Relaxed structures from a DFT study of an ordered monolayer of the carboxylic acid C12H24O3 (R-COOH → RCOO* + H*, R = 11-hydroxyundecyl, H* on a surface anion) on bare Cu2O(111)

They can include metastable forms, forms that only their symmetry keeps from distorting, and reference structures, such as a clean host or a free molecule. Many lattices were held, and may come from another functional. Learned potentials proposed many of the starting structures, and made any amorphous part.

A slab (36 C, 32 Cu, 72 H and 25 O atoms), relaxed in rev-vdW-DF2 with the first 24 atoms held:
165
Lattice="0 10.3618 0 -5.9824 0 0 0 0 48" pbc="T T F"
O -2.482 1.739 1
O -5.474 6.92 1
Cu -1.04 2.603 1.627
Cu -4.031 7.784 1.627
Cu -2.604 0.077 1.687
Cu -3.858 2.662 1.716
Cu -5.595 5.258 1.687
Cu -0.867 7.843 1.716
O -5.477 3.472 2.111
O -2.486 8.653 2.111
Cu -2.011 4.684 2.224
Cu -5.002 9.865 2.224
O -0.15 0.395 3.472
O -3.141 5.576 3.472
Cu -5.933 3.676 3.914
Cu -2.941 8.857 3.914
Cu -4.649 1.229 4.211
Cu -1.657 1.218 4.158
Cu -4.649 6.399 4.158
Cu -1.658 6.41 4.211
Cu -3.211 3.872 4.253
Cu -0.219 9.053 4.253
O -3.14 2.11 4.836
O -0.149 7.291 4.836
O -0.275 3.884 5.745
O -3.239 8.996 5.76
Cu -4.702 9.899 6.494
Cu -1.759 9.885 6.492
Cu -0.23 2.234 6.639
Cu -3.241 7.3 6.555
Cu -3.231 2.151 6.682
Cu -1.728 4.645 6.651
Cu -4.834 4.693 6.663
Cu -0.258 7.275 6.687
O -0.241 0.425 7.115
O -3.258 5.549 7.226
O -3.317 2.249 8.498
O -0.364 7.26 8.52
Cu -1.516 3.011 8.776
Cu -0.342 5.284 8.77
Cu -3.341 0.447 8.866
Cu -0.34 0.646 8.946
Cu -4.995 3.17 8.903
Cu -4.819 8.224 8.903
Cu -1.888 8.239 8.905
Cu -3.584 5.493 9.037
O -3.365 9.117 9.575
O -0.892 5.337 10.728
O -0.471 0.768 10.779
O -1.573 2.75 10.82
O -4.784 3.451 10.942
O -3.861 5.524 10.859
H -1.337 4.512 11.044
H -3.308 9.133 11.036
H -1.296 6.156 11.126
C -1.023 1.751 11.386
C -4.427 4.539 11.473
O -1.575 7.673 11.783
O -3.254 9.155 12.095
C -2.317 8.332 12.527
C -1.031 1.666 12.892
H -4.886 1.332 13.029
C -4.605 4.748 12.964
H -4.713 5.83 13.149
H -1.976 1.161 13.176
H -5.837 10.225 13.19
H -1.093 2.69 13.29
H -5.531 4.244 13.287
H -2.476 4.618 13.324
C -5.812 0.928 13.479
H -3.355 3.096 13.555
C -3.407 4.183 13.737
C -2.235 8.287 14.036
H -0.105 7.941 14.156
H -1.078 6.48 14.356
H -3.181 7.837 14.396
H -2.262 9.33 14.397
C -1.032 7.553 14.618
C -5.767 1.086 14.996
H -3.642 0.753 15.169
H -5.744 2.165 15.249
C -3.457 4.452 15.24
H -0.723 0.697 15.443
H -3.457 5.544 15.422
H -1.335 4.153 15.521
H -4.621 9.673 15.467
C -4.574 0.401 15.654
H -4.411 4.072 15.657
H -2.313 2.712 15.821
C -2.284 3.807 15.979
C -0.98 7.731 16.137
H -4.837 7.387 16.358
H -0.947 8.814 16.369
H -5.832 5.953 16.646
H -1.926 7.361 16.582
C -5.784 7.044 16.823
C -4.494 0.667 17.155
H -2.368 0.318 17.337
H -4.443 1.76 17.328
C -2.244 4.1 17.478
H -5.433 0.33 17.639
H -2.202 5.194 17.64
H -0.12 3.75 17.686
H -3.363 9.26 17.69
C -3.305 10.357 17.836
H -3.189 3.759 17.947
H -1.12 2.337 18.037
C -1.061 3.434 18.18
C -5.735 7.323 18.326
H -5.694 8.417 18.491
H -3.612 6.995 18.566
H -0.701 6.985 18.79
H -4.6 5.565 18.887
C -4.557 6.661 19.039
C -3.215 0.311 19.327
H -3.165 1.409 19.464
H -1.089 10.33 19.495
C -0.969 3.744 19.674
H -4.826 3.375 19.835
H -0.906 4.839 19.822
H -4.149 10.349 19.827
H -2.078 8.923 19.904
C -2.018 10.023 20.016
H -5.834 1.971 20.19
H -1.904 3.424 20.175
C -5.76 3.065 20.346
C -4.503 6.97 20.535
H -2.372 6.701 20.726
H -4.49 8.068 20.679
H -5.435 6.614 21.017
H -3.308 5.26 21.135
C -3.292 6.361 21.242
C -1.909 0.023 21.496
H -1.878 1.123 21.602
H -5.747 10.102 21.633
C -5.628 3.344 21.844
H -3.519 2.842 21.999
H -5.493 4.429 22.015
H -2.824 10.061 22.029
H -0.707 8.678 22.081
H -4.617 1.484 22.245
C -0.678 9.779 22.166
H -0.593 3.072 22.352
C -4.478 2.556 22.471
C -3.198 6.742 22.721
H -1.039 6.776 22.747
H -3.323 7.838 22.818
H -1.72 5.247 23.313
H -4.039 6.292 23.283
C -1.859 6.342 23.347
C -0.553 10.177 23.63
H -0.543 0.912 23.727
C -4.357 2.703 23.988
O -5.314 9.694 24.228
H -1.429 9.827 24.207
H -3.904 3.675 24.252
H -4.004 0.842 24.519
H -5.365 2.682 24.451
H -5.458 8.748 24.462
O -3.517 1.697 24.564
C -1.696 6.845 24.774
H -2.201 7.822 24.894
O -0.276 7.001 25.051
H -2.139 6.138 25.498
H -0.153 7.028 26.017

A slab (32 Cu and 16 O atoms), relaxed in rev-vdW-DF2 with the first 24 atoms held:
48
Lattice="0 10.3618 0 -5.9824 0 0 0 0 48" pbc="T T F"
O -2.482 1.739 1
O -5.474 6.92 1
Cu -1.04 2.603 1.627
Cu -4.031 7.784 1.627
Cu -2.604 0.077 1.687
Cu -3.858 2.662 1.716
Cu -5.595 5.258 1.687
Cu -0.867 7.843 1.716
O -5.477 3.472 2.111
O -2.486 8.653 2.111
Cu -2.011 4.684 2.224
Cu -5.002 9.865 2.224
O -0.15 0.395 3.472
O -3.141 5.576 3.472
Cu -5.932 3.676 3.914
Cu -2.941 8.857 3.914
Cu -4.649 1.229 4.211
Cu -1.657 1.218 4.158
Cu -4.648 6.399 4.158
Cu -1.658 6.41 4.211
Cu -3.211 3.872 4.253
Cu -0.219 9.053 4.253
O -3.14 2.11 4.836
O -0.149 7.291 4.836
O -0.247 3.778 5.763
O -3.24 8.959 5.763
Cu -4.711 4.656 6.419
Cu -1.743 4.682 6.418
Cu -1.721 9.836 6.418
Cu -4.737 9.861 6.416
Cu -0.236 2.061 6.501
Cu -3.227 7.242 6.501
Cu -3.194 1.839 6.693
Cu -0.201 7.026 6.694
O -0.244 0.336 7.192
O -3.233 5.517 7.193
O -3.229 1.365 8.523
O -0.235 6.549 8.524
Cu -3.211 4.183 8.557
Cu -0.219 9.36 8.553
Cu -0.241 4.748 9.016
Cu -3.235 9.927 9.019
Cu -4.732 2.307 9.074
Cu -1.721 2.299 9.08
Cu -4.708 7.48 9.084
Cu -1.738 7.489 9.079
O -0.237 3.089 9.766
O -3.225 8.269 9.773

A slab (36 C, 32 Cu, 72 H and 25 O atoms), relaxed in rev-vdW-DF2 with the first 24 atoms held:
165
Lattice="0 10.3618 0 -5.9824 0 0 0 0 48" pbc="T T F"
O -2.482 1.739 1
O -5.474 6.92 1
Cu -1.04 2.603 1.627
Cu -4.031 7.784 1.627
Cu -2.604 0.077 1.687
Cu -3.858 2.662 1.716
Cu -5.595 5.258 1.687
Cu -0.867 7.843 1.716
O -5.477 3.472 2.111
O -2.486 8.653 2.111
Cu -2.011 4.684 2.224
Cu -5.002 9.865 2.224
O -0.15 0.395 3.472
O -3.141 5.576 3.472
Cu -5.933 3.676 3.914
Cu -2.941 8.857 3.914
Cu -4.649 1.229 4.211
Cu -1.657 1.218 4.158
Cu -4.649 6.399 4.158
Cu -1.658 6.41 4.211
Cu -3.211 3.872 4.253
Cu -0.219 9.053 4.253
O -3.14 2.11 4.836
O -0.149 7.291 4.836
O -0.227 3.81 5.789
O -3.231 9.025 5.788
Cu -1.716 4.694 6.525
Cu -0.232 2.105 6.599
Cu -4.729 4.692 6.551
Cu -3.213 7.318 6.561
Cu -4.717 9.876 6.569
Cu -1.741 9.861 6.57
Cu -3.246 2.044 6.663
Cu -0.176 7.333 6.666
O -3.217 5.577 7.25
O -0.245 0.357 7.314
O -3.334 2.012 8.492
O -0.197 7.375 8.503
Cu -1.769 2.929 8.814
Cu -0.25 5.564 8.831
Cu -3.226 0.282 9.096
Cu -4.857 2.899 9.099
Cu -3.17 5.44 9.113
Cu -4.659 8.198 9.112
Cu -1.743 8.172 9.094
Cu -0.279 0.275 9.186
O -0.378 3.887 9.609
O -3.19 8.979 9.953
H -0.769 4.079 10.593
O -3.378 5.27 10.954
H -3.199 9.028 10.981
O -0.296 0.169 11.088
O -4.673 1.762 11.189
C -5.474 0.989 11.748
O -1.462 4.322 11.767
C -2.675 4.691 11.859
H -0.894 9.281 11.995
O -3.283 9.042 12.5
O -1.069 8.652 12.791
H -5.451 4.867 12.937
H -3.589 3.279 13.074
C -3.35 4.357 13.166
C -2.332 8.646 13.195
C -5.585 0.943 13.257
H -1.776 1.109 13.262
H -4.449 6.21 13.492
H -0.932 2.627 13.569
C -4.6 5.119 13.59
H -5.5 10.256 13.578
H -4.723 1.49 13.67
C -0.91 1.546 13.795
H -2.574 4.422 13.948
H -2.614 7.02 14.527
C -2.536 8.122 14.595
H -4.674 8.42 14.695
C -4.905 4.749 15.043
H -5.038 3.651 15.114
H -1.043 5.169 15.114
H -1.623 8.323 15.179
H -3.723 9.814 15.213
C -1.043 1.301 15.299
C -3.777 8.712 15.269
H -3.179 1.661 15.387
H -1.07 0.21 15.488
H -0.022 6.529 15.595
H -4.011 4.971 15.664
C -0.127 5.43 15.677
H -0.13 1.665 15.812
H -2.195 3.054 15.841
C -2.266 1.954 15.942
C -3.928 8.294 16.732
H -4.019 7.194 16.804
H -0.073 8.679 16.865
C -0.289 5.036 17.145
H -0.364 3.933 17.221
H -2.418 5.38 17.304
H -3.008 8.56 17.289
H -5.044 10.057 17.31
C -2.429 1.587 17.417
C -5.13 8.957 17.408
H -2.507 0.486 17.513
H -4.557 1.971 17.533
H -5.349 5.309 17.695
C -1.491 5.671 17.837
H -1.427 6.773 17.751
H -1.509 1.87 17.967
H -3.552 3.343 18.003
C -3.636 2.242 18.086
C -5.285 8.592 18.884
H -5.375 7.494 18.987
H -1.429 8.974 19.023
C -1.611 5.285 19.31
H -0.421 0 19.444
H -1.665 4.182 19.398
H -4.359 8.869 19.427
H -3.741 5.612 19.463
H -3.89 0.754 19.641
C -3.796 1.854 19.557
C -0.501 9.264 19.557
H -5.92 2.253 19.695
H -0.687 5.584 19.843
H -2.764 7.013 19.91
C -2.819 5.911 20.001
H -2.87 2.118 20.106
H -4.896 3.623 20.13
C -4.99 2.525 20.233
C -0.639 8.908 21.037
H -0.682 7.807 21.148
H -2.773 9.195 21.156
C -2.948 5.531 21.474
H -1.84 0.262 21.609
H -2.966 4.428 21.571
H -5.101 5.759 21.6
H -5.709 9.225 21.577
C -5.137 2.172 21.714
C -1.868 9.52 21.708
H -5.287 1.082 21.829
H -1.261 2.678 21.918
H -2.047 5.866 22.024
H -4.199 7.218 22.015
C -4.198 6.12 22.127
H -4.188 2.405 22.237
H -0.153 4.021 22.204
C -0.294 2.941 22.384
H -4.169 9.014 23.116
C -2.018 9.133 23.182
H -1.864 8.04 23.282
C -4.307 5.77 23.605
H -3.575 0.219 23.669
H -4.253 4.675 23.745
C -3.395 9.492 23.744
H -1.212 9.595 23.783
C -0.375 2.726 23.887
H -0.88 1.775 24.134
H -3.45 6.2 24.154
O -5.514 6.289 24.197
H -5.342 2.693 24.327
H -0.167 5.544 24.307
O -1.115 3.844 24.45
H -5.343 8.069 25.096
C -3.632 9.027 25.184
H -1.302 3.653 25.388
H -3.116 8.061 25.355
O -5.025 8.911 25.495
H -3.207 9.745 25.904

A slab (36 C, 32 Cu, 72 H and 25 O atoms), relaxed in rev-vdW-DF2 with the first 24 atoms held:
165
Lattice="0 10.3618 0 -5.9824 0 0 0 0 48" pbc="T T F"
O -2.482 1.739 1
O -5.474 6.92 1
Cu -1.04 2.603 1.627
Cu -4.031 7.784 1.627
Cu -2.604 0.077 1.687
Cu -3.858 2.662 1.716
Cu -5.595 5.258 1.687
Cu -0.867 7.843 1.716
O -5.477 3.472 2.111
O -2.486 8.653 2.111
Cu -2.011 4.684 2.224
Cu -5.002 9.865 2.224
O -0.15 0.395 3.472
O -3.141 5.576 3.472
Cu -5.933 3.676 3.914
Cu -2.941 8.857 3.914
Cu -4.649 1.229 4.211
Cu -1.657 1.218 4.158
Cu -4.649 6.399 4.158
Cu -1.658 6.41 4.211
Cu -3.211 3.872 4.253
Cu -0.219 9.053 4.253
O -3.14 2.11 4.836
O -0.149 7.291 4.836
O -0.236 3.8 5.789
O -3.224 9.022 5.788
Cu -1.714 4.677 6.539
Cu -3.221 7.309 6.537
Cu -3.204 1.998 6.647
Cu -0.235 2.093 6.6
Cu -4.737 4.667 6.552
Cu -1.732 9.845 6.581
Cu -4.712 9.853 6.579
Cu -0.193 7.278 6.68
O -3.225 5.566 7.216
O -0.233 0.338 7.314
O -3.263 1.963 8.456
O -0.242 7.274 8.531
Cu -4.796 2.922 8.902
Cu -1.739 2.948 8.901
Cu -3.256 0.251 9.106
Cu -0.247 5.509 9.084
Cu -3.112 5.632 9.07
Cu -4.684 8.112 9.088
Cu -1.769 8.137 9.105
Cu -0.295 0.634 9.162
O -0.266 3.78 9.746
O -3.241 8.941 9.95
H -0.278 3.401 10.745
O -3.315 3.372 10.804
O -0.4 0.644 11.014
O -3.05 5.606 10.963
H -3.309 8.902 10.97
C -3.25 4.406 11.492
C -0.427 1.443 12.024
O -0.339 2.705 12.005
H -2.397 6.69 11.958
O -3.457 8.842 12.546
O -2.004 7.117 12.81
C -3.421 4.359 12.983
H -5.55 4.743 13.116
H -4.563 6.211 13.071
H -0.058 10.129 13.246
H -1.695 0.425 13.347
C -0.625 0.71 13.341
H -3.536 3.303 13.27
C -2.696 8.159 13.252
H -2.493 4.74 13.446
C -4.609 5.188 13.483
H -5.243 1.875 14.562
H -1.164 3.392 14.641
C -0.262 1.413 14.652
C -2.475 8.432 14.72
H -3.316 0.066 14.824
H -1.419 8.741 14.837
H -2.294 2.087 15.017
C -4.594 5.239 15.004
H -5.487 7.197 15.134
C -1.26 2.444 15.197
H -2.546 7.464 15.247
H -4.462 9.14 15.178
H -3.579 5.529 15.339
C -3.416 9.458 15.342
H -0.155 0.618 15.413
H -4.757 4.222 15.413
H -0.648 5.877 15.384
C -5.599 6.205 15.615
C -1.076 2.683 16.7
H -1.899 4.685 16.839
C -3.154 9.629 16.84
H -0.034 3.005 16.9
H -3.933 1.277 17.041
H -2.099 9.926 16.997
H -3.084 3.403 17.09
C -5.401 6.335 17.12
H -1.189 1.716 17.231
H -5.127 0.009 17.325
C -2.041 3.698 17.318
H -4.343 6.601 17.32
H -0.16 8.355 17.33
H -3.268 8.649 17.344
C -4.072 0.285 17.513
H -5.55 5.347 17.596
H -1.382 7.106 17.602
C -0.321 7.361 17.793
C -1.873 3.835 18.833
C -3.856 0.4 19.022
H -2.621 5.863 19.027
H -0.821 4.095 19.063
H -2.798 0.657 19.229
H -4.574 2.428 19.232
H -2.044 2.849 19.308
H -3.852 4.618 19.258
C -0.079 7.452 19.297
H -5.824 1.2 19.424
C -2.797 4.869 19.483
H -4.994 7.686 19.48
H -4.023 9.773 19.492
H -0.763 9.487 19.561
C -4.77 1.433 19.677
H -0.249 6.457 19.752
H -2.02 8.267 19.788
C -0.954 8.487 19.996
C -2.605 4.955 20.996
C -4.628 1.521 21.197
H -1.542 5.173 21.219
H -5.302 3.563 21.349
H -3.256 7.003 21.302
H -2.801 3.96 21.441
H -4.548 5.805 21.444
H -3.577 1.741 21.466
H -0.611 2.373 21.51
C -0.733 8.539 21.507
H -4.848 0.534 21.649
C -3.486 5.993 21.695
H -5.649 8.753 21.713
H -1.418 0.22 21.768
C -5.545 2.581 21.803
H -0.932 7.539 21.939
H -2.68 9.364 22.004
C -1.612 9.581 22.197
C -3.309 5.963 23.214
C -5.466 2.704 23.326
H -5.95 4.806 23.325
H -1.367 3.746 23.542
H -2.246 6.109 23.479
H -4.408 2.822 23.632
H -3.581 4.959 23.589
H -5.206 6.933 23.641
H -3.799 8.021 23.742
C -1.39 9.644 23.696
H -5.817 1.766 23.793
C -0.311 3.885 23.833
H -0.331 9.889 23.916
C -4.15 6.992 23.954
O -2.267 0.295 24.224
H -1.606 8.66 24.16
H -2.19 0.301 25.195
C -0.228 4.118 25.34
O -4.161 6.764 25.38
H -5.165 3.998 25.682
O -0.712 5.421 25.718
H -3.268 6.475 25.66
H -5.899 6 25.771
H -0.839 3.372 25.878

A slab (32 Cu and 16 O atoms), relaxed in rev-vdW-DF2 with the first 24 atoms held:
48
Lattice="0 10.3618 0 -5.9824 0 0 0 0 48" pbc="T T F"
O -2.482 1.739 1
O -5.474 6.92 1
Cu -1.04 2.603 1.627
Cu -4.031 7.784 1.627
Cu -2.604 0.077 1.687
Cu -3.858 2.662 1.716
Cu -5.595 5.258 1.687
Cu -0.867 7.843 1.716
O -5.477 3.472 2.111
O -2.486 8.653 2.111
Cu -2.011 4.684 2.224
Cu -5.002 9.865 2.224
O -0.15 0.395 3.472
O -3.141 5.576 3.472
Cu -5.933 3.676 3.914
Cu -2.941 8.857 3.914
Cu -4.649 1.229 4.211
Cu -1.657 1.218 4.158
Cu -4.649 6.399 4.158
Cu -1.658 6.41 4.211
Cu -3.211 3.872 4.253
Cu -0.219 9.053 4.253
O -3.14 2.11 4.836
O -0.149 7.291 4.836
O -0.274 3.797 5.76
O -3.203 8.978 5.769
Cu -1.785 4.714 6.381
Cu -1.674 9.883 6.377
Cu -0.223 2.085 6.507
Cu -4.754 4.652 6.46
Cu -3.23 7.263 6.508
Cu -4.693 9.847 6.465
Cu -3.116 1.882 6.692
Cu -0.278 7.059 6.688
O -0.181 0.357 7.191
O -3.287 5.534 7.189
O -3.084 1.551 8.545
O -0.39 6.734 8.539
Cu -2.859 4.42 8.68
Cu -0.612 9.613 8.687
Cu -4.574 2.55 9.043
Cu -4.884 7.734 9.043
Cu -1.551 2.439 9.109
Cu -0.316 4.94 9.05
Cu -1.921 7.625 9.104
Cu -3.155 10.12 9.055
O -0.086 3.283 9.775
O -3.388 8.463 9.776

A slab (12 C, 16 Cu, 24 H and 11 O atoms), relaxed in rev-vdW-DF2 with the first 12 atoms held:
63
Lattice="2.9912 -5.1809 0 2.9912 5.1809 0 0 0 48" pbc="T T F"
O 3.5 1.739 1
Cu 1.951 -2.578 1.627
Cu 3.378 0.077 1.687
Cu 2.124 2.662 1.716
O 3.496 -1.709 2.111
Cu 0.98 -0.497 2.224
O 2.842 -4.786 3.472
Cu 3.041 -1.505 3.914
Cu 1.334 1.229 4.211
Cu 4.325 1.218 4.158
Cu 2.772 3.872 4.253
O 2.842 2.11 4.836
O 2.759 -1.35 5.777
Cu 1.285 -0.481 6.536
Cu 4.259 -0.494 6.516
Cu 2.778 -3.056 6.551
Cu 2.828 2.095 6.674
O 5.76 0.382 7.235
O 2.796 2.096 8.515
Cu 4.191 -2.209 8.865
Cu 2.768 0.302 8.952
Cu 1.341 -2.214 9.075
Cu 5.542 0.239 9.081
O 2.811 -1.353 9.782
H 3.392 -1.202 10.929
O 5.616 0.118 10.937
O 3.971 -1.128 11.917
C 5.118 -0.525 11.906
H 1.683 0.434 12.437
H 3.419 3.518 13.088
C 2.953 4.523 13.158
C 1.052 0.396 13.342
H 3.585 -3.783 13.44
H 5.265 -0.707 14.026
H 3.643 1.24 13.967
H 2.404 -0.903 14.409
C 1.916 0.079 14.562
C 2.983 1.132 14.852
H 2.498 2.117 14.993
H 2.581 -3.23 15.514
H 1.27 -0.033 15.455
H 4.297 -0.19 15.958
C 3.825 0.804 16.085
C 4.902 1.844 16.39
H 1.436 -2.346 16.526
H 3.156 0.702 16.963
H 4.457 -2.476 17.081
H 3.242 -4.653 17.477
C 2.744 -3.675 17.626
C 3.792 -2.614 17.957
H 3.289 -1.643 18.124
H 5.061 1.372 18.494
H 3.386 3.349 18.515
H 2.114 1.235 19.054
C 1.652 2.235 19.184
C 2.751 3.274 19.417
H 5.277 -0.913 19.56
H 3.987 -2.999 20.074
H 4.083 1.956 20.511
C 3.647 2.965 20.608
O 1.786 -1.328 20.697
H 1.45 -0.415 20.769
H 3.063 2.984 21.549

A slab (12 C, 16 Cu, 24 H and 11 O atoms), relaxed in rev-vdW-DF2 with the first 12 atoms held:
63
Lattice="2.9912 -5.1809 0 2.9912 5.1809 0 0 0 48" pbc="T T F"
O 3.5 1.739 1
Cu 1.951 -2.578 1.627
Cu 3.378 0.077 1.687
Cu 2.124 2.662 1.716
O 3.496 -1.709 2.111
Cu 0.98 -0.497 2.224
O 2.842 -4.786 3.472
Cu 3.041 -1.505 3.914
Cu 1.334 1.229 4.211
Cu 4.325 1.218 4.158
Cu 2.772 3.872 4.253
O 2.842 2.11 4.836
O 2.762 -1.346 5.779
Cu 1.286 -0.479 6.539
Cu 4.261 -0.491 6.521
Cu 2.778 -3.053 6.554
Cu 2.826 2.104 6.674
O 2.771 -4.795 7.244
O 2.795 2.114 8.516
Cu 4.194 -2.193 8.88
Cu 2.764 0.318 8.944
Cu 1.341 -2.201 9.081
Cu 5.539 0.268 9.093
O 2.809 -1.333 9.786
H 3.357 -1.15 10.92
O 5.602 0.169 10.952
O 3.924 -1.035 11.929
C 5.074 -0.442 11.926
H 1.615 0.549 12.494
H 3.353 3.632 13.158
C 2.882 4.636 13.2
C 0.974 0.514 13.392
H 3.502 -3.666 13.481
H 3.562 1.355 14.038
H 5.174 -0.582 14.053
H 2.311 -0.781 14.481
C 1.825 0.204 14.623
C 2.895 1.253 14.918
H 2.415 2.241 15.054
H 1.17 0.1 15.511
H 2.492 -3.117 15.61
H 4.198 -0.075 16.029
C 3.726 0.92 16.157
C 4.804 1.955 16.478
H 1.338 -2.234 16.614
H 3.049 0.817 17.028
H 4.36 -2.396 17.189
H 3.119 -4.558 17.579
C 2.629 -3.575 17.722
C 3.69 -2.53 18.062
H 3.203 -1.542 18.205
H 4.939 1.474 18.585
H 3.285 3.421 18.661
H 2.001 1.311 19.155
C 1.542 2.309 19.293
C 2.635 3.347 19.555
H 5.177 -0.834 19.696
H 3.884 -2.971 20.184
H 2.199 -1.31 20.201
H 3.906 1.997 20.693
C 3.502 3.028 20.767
O 1.574 -1.203 20.943
H 2.907 3.078 21.693

A slab (12 C, 16 Cu, 24 H and 11 O atoms), relaxed in rev-vdW-DF2 with the first 12 atoms held:
63
Lattice="2.9912 -5.1809 0 2.9912 5.1809 0 0 0 48" pbc="T T F"
O 3.5 1.739 1
Cu 1.951 -2.578 1.627
Cu 3.378 0.077 1.687
Cu 2.124 2.662 1.716
O 3.496 -1.709 2.111
Cu 0.98 -0.497 2.224
O 2.842 -4.786 3.472
Cu 3.041 -1.505 3.914
Cu 1.334 1.229 4.211
Cu 4.325 1.218 4.158
Cu 2.772 3.872 4.253
O 2.842 2.11 4.836
O 2.77 -1.356 5.785
Cu 1.287 -0.48 6.539
Cu 2.774 -3.066 6.564
Cu 4.254 -0.495 6.557
Cu 2.792 2.13 6.669
O 5.759 0.375 7.272
O 2.771 2.159 8.508
Cu 1.339 -2.143 8.93
Cu 2.813 0.346 8.866
Cu 3.008 -4.828 9.13
Cu 4.267 -2.119 9.097
O 2.758 -1.289 9.77
H 2.379 -0.99 10.788
O 3.181 -4.478 10.948
O 1.903 -0.475 11.893
C 1.027 0.454 11.889
H 2.797 2.445 12.53
H 3.273 -2.988 12.896
C 0.991 1.373 13.092
C 2.397 1.907 13.412
H 3.071 1.047 13.577
H 0.61 0.798 13.957
H 1.367 -1.487 14.154
H 4.825 -1.438 14.42
C 2.429 2.832 14.628
C 3.856 3.222 15.019
H 4.434 2.301 15.235
H 1.934 2.334 15.485
H 2.824 -0.1 15.7
H 0.328 -0.123 16.043
C 0.941 -1.028 16.229
C 2.371 -0.611 16.573
H 2.986 -1.518 16.738
H 3.47 3.659 17.107
H 4.373 1.174 17.28
H 1.875 1.217 17.624
C 2.468 0.297 17.799
C 3.906 0.676 18.153
H 4.491 -0.245 18.337
H 2.869 -2.64 18.715
H 1.996 -0.207 18.665
H 3.39 2.485 19.231
C 4.028 1.589 19.374
C 2.482 -3.149 19.616
H 3.114 -4.045 19.77
H 3.649 1.053 20.265
H 1.987 -1.333 20.695
C 2.647 -2.21 20.803
O 3.977 -1.667 20.901
H 1.612 2.769 20.981
H 2.364 -2.722 21.744

A slab (16 Cu and 8 O atoms), relaxed in rev-vdW-DF2 with the first 12 atoms held:
24
Lattice="2.9912 -5.1809 0 2.9912 5.1809 0 0 0 48" pbc="T T F"
O 3.5 1.739 1
Cu 1.951 -2.578 1.627
Cu 3.378 0.077 1.687
Cu 2.124 2.662 1.716
O 3.496 -1.709 2.111
Cu 0.98 -0.497 2.224
O 2.842 -4.786 3.472
Cu 3.041 -1.505 3.914
Cu 1.334 1.229 4.211
Cu 4.325 1.218 4.158
Cu 2.772 3.872 4.253
O 2.842 2.11 4.836
O 2.756 -1.387 5.765
Cu 4.274 -0.487 6.395
Cu 2.764 -3.099 6.509
Cu 1.256 -0.523 6.453
Cu 2.761 1.872 6.69
O 5.766 0.354 7.188
O 2.694 1.5 8.534
Cu 5.441 -0.803 8.667
Cu 2.795 -0.296 9.037
Cu 4.182 2.492 9.046
Cu 4.159 -2.787 9.103
O 2.691 -1.959 9.777
